Relaxed surfaces of Ba3V4O13 (C2/c)

Miller indices refer to the conventional cell with roughly a = 16.1 Å, b = 8.9 Å, c = 10.2 Å, beta = 114.4°. A slab's termination, or an adsorbate's site, needn't be the most stable one. Unless it was free, the lattice is the bulk crystal's, which may come from another functional.

A (100) slab with OH added as an adsorbate (6 Ba, 1 H, 27 O and 8 V atoms, net moment 1 μB), relaxed in r2SCAN with the first 22 atoms held:
42
Lattice="8.8799 0 0 0 10.2443 0 0 0 21.8227" pbc="T T F"
Ba 1.59 0.745 6.975
Ba 7.29 5.867 6.975
O 3.934 1.887 7.079
O 4.946 7.009 7.079
O 6.082 3.556 7.342
O 2.798 8.679 7.342
O 7.827 0.782 7.461
O 1.053 5.904 7.461
O 0.863 3.185 7.786
O 8.016 8.307 7.786
V 4.617 3.087 7.968
O 3.485 4.437 7.968
V 4.263 8.209 7.968
O 5.395 9.559 7.968
V 1.707 4.579 8.241
V 7.172 9.701 8.241
O 1.46 0.263 9.438
O 7.42 5.385 9.438
O 4.963 2.561 9.661
Ba 7.853 2.561 9.661
Ba 1.027 7.683 9.661
O 3.917 7.683 9.661
O 1.45 4.855 9.883
O 7.418 9.977 9.886
V 1.703 0.543 11.084
V 7.152 5.682 11.068
O 5.392 5.815 11.345
O 3.479 0.704 11.368
V 4.625 2.041 11.36
V 4.257 7.176 11.356
O 0.843 1.925 11.537
O 7.993 7.064 11.516
O 7.804 4.308 11.825
O 1.054 9.453 11.854
O 6.095 1.575 11.987
O 2.799 6.713 11.986
O 3.966 3.249 12.249
O 4.952 8.376 12.234
Ba 1.589 4.374 12.41
Ba 7.305 9.514 12.368
H 7.475 3.884 13.911
O 8.224 4.488 14.012

A (100) slab with OH added as an adsorbate (6 Ba, 1 H, 27 O and 8 V atoms, net moment 1 μB), relaxed in r2SCAN with the first 22 atoms held:
42
Lattice="8.8799 0 0 0 10.2443 0 0 0 21.8227" pbc="T T F"
Ba 1.59 0.745 6.975
Ba 7.29 5.867 6.975
O 3.934 1.887 7.079
O 4.946 7.009 7.079
O 6.082 3.556 7.342
O 2.798 8.679 7.342
O 7.827 0.782 7.461
O 1.053 5.904 7.461
O 0.863 3.185 7.786
O 8.016 8.307 7.786
V 4.617 3.087 7.968
O 3.485 4.437 7.968
V 4.263 8.209 7.968
O 5.395 9.559 7.968
V 1.707 4.579 8.241
V 7.172 9.701 8.241
O 1.46 0.263 9.438
O 7.42 5.385 9.438
O 4.963 2.561 9.661
Ba 7.853 2.561 9.661
Ba 1.027 7.683 9.661
O 3.917 7.683 9.661
O 1.446 4.848 9.884
O 7.418 9.981 9.887
V 1.689 0.566 11.082
V 7.14 5.66 11.07
O 5.325 5.762 11.147
O 3.468 0.728 11.379
V 4.612 2.056 11.357
V 4.189 7.134 11.362
O 0.865 1.979 11.513
O 7.976 7.054 11.534
O 7.784 4.33 11.849
O 2.65 6.75 11.864
O 1.013 9.507 11.873
O 6.066 1.565 11.976
O 4.868 8.363 12.202
O 3.962 3.289 12.255
Ba 7.237 9.454 12.348
Ba 1.551 4.411 12.357
H 4.8 4.765 13.06
O 4.987 5.687 13.344

A (100) slab (6 Ba, 26 O and 8 V atoms), relaxed in HSE06+D4 with the first 22 atoms held:
40
Lattice="8.8799 0 0 0 10.2443 0 0 0 21.8227" pbc="T T F"
Ba 1.59 0.745 6.975
Ba 7.29 5.867 6.975
O 3.934 1.887 7.079
O 4.946 7.009 7.079
O 6.082 3.556 7.342
O 2.798 8.679 7.342
O 7.827 0.782 7.461
O 1.053 5.904 7.461
O 0.863 3.185 7.786
O 8.016 8.307 7.786
V 4.617 3.087 7.968
O 3.485 4.437 7.968
V 4.263 8.209 7.968
O 5.395 9.559 7.968
V 1.707 4.579 8.241
V 7.172 9.701 8.241
O 1.46 0.263 9.438
O 7.42 5.385 9.438
O 4.963 2.561 9.661
Ba 7.853 2.561 9.661
Ba 1.027 7.683 9.661
O 3.917 7.683 9.661
O 1.472 4.862 9.867
O 7.408 9.984 9.867
V 1.7 0.551 11.063
V 7.18 5.673 11.063
O 3.47 0.695 11.325
V 4.612 2.022 11.337
O 5.41 5.817 11.325
V 4.268 7.144 11.337
O 0.878 1.951 11.491
O 8.002 7.073 11.491
O 7.844 4.373 11.847
O 1.035 9.495 11.847
O 6.057 1.543 11.962
O 2.823 6.665 11.962
O 3.945 3.215 12.219
O 4.935 8.337 12.219
Ba 1.614 4.362 12.31
Ba 7.266 9.484 12.31

A (100) slab with OH added as an adsorbate (6 Ba, 1 H, 27 O and 8 V atoms, net moment 1 μB), relaxed in HSE06+D4 with the first 22 atoms held:
42
Lattice="8.8799 0 0 0 10.2443 0 0 0 21.8227" pbc="T T F"
Ba 1.59 0.745 6.975
Ba 7.29 5.867 6.975
O 3.934 1.887 7.079
O 4.946 7.009 7.079
O 6.082 3.556 7.342
O 2.798 8.679 7.342
O 7.827 0.782 7.461
O 1.053 5.904 7.461
O 0.863 3.185 7.786
O 8.016 8.307 7.786
V 4.617 3.087 7.968
O 3.485 4.437 7.968
V 4.263 8.209 7.968
O 5.395 9.559 7.968
V 1.707 4.579 8.241
V 7.172 9.701 8.241
O 1.46 0.263 9.438
O 7.42 5.385 9.438
O 4.963 2.561 9.661
Ba 7.853 2.561 9.661
Ba 1.027 7.683 9.661
O 3.917 7.683 9.661
O 1.465 4.858 9.866
O 7.405 9.979 9.869
V 1.698 0.549 11.065
V 7.161 5.68 11.051
O 3.468 0.71 11.336
V 4.619 2.028 11.343
O 5.408 5.82 11.315
V 4.264 7.158 11.338
O 0.86 1.935 11.494
O 7.988 7.064 11.481
O 7.816 4.33 11.809
O 1.039 9.482 11.838
O 6.068 1.552 11.971
O 2.826 6.683 11.967
O 3.969 3.225 12.225
O 4.942 8.349 12.213
Ba 7.28 9.49 12.325
Ba 1.607 4.354 12.365
H 7.476 3.822 13.873
O 8.236 4.405 14.01
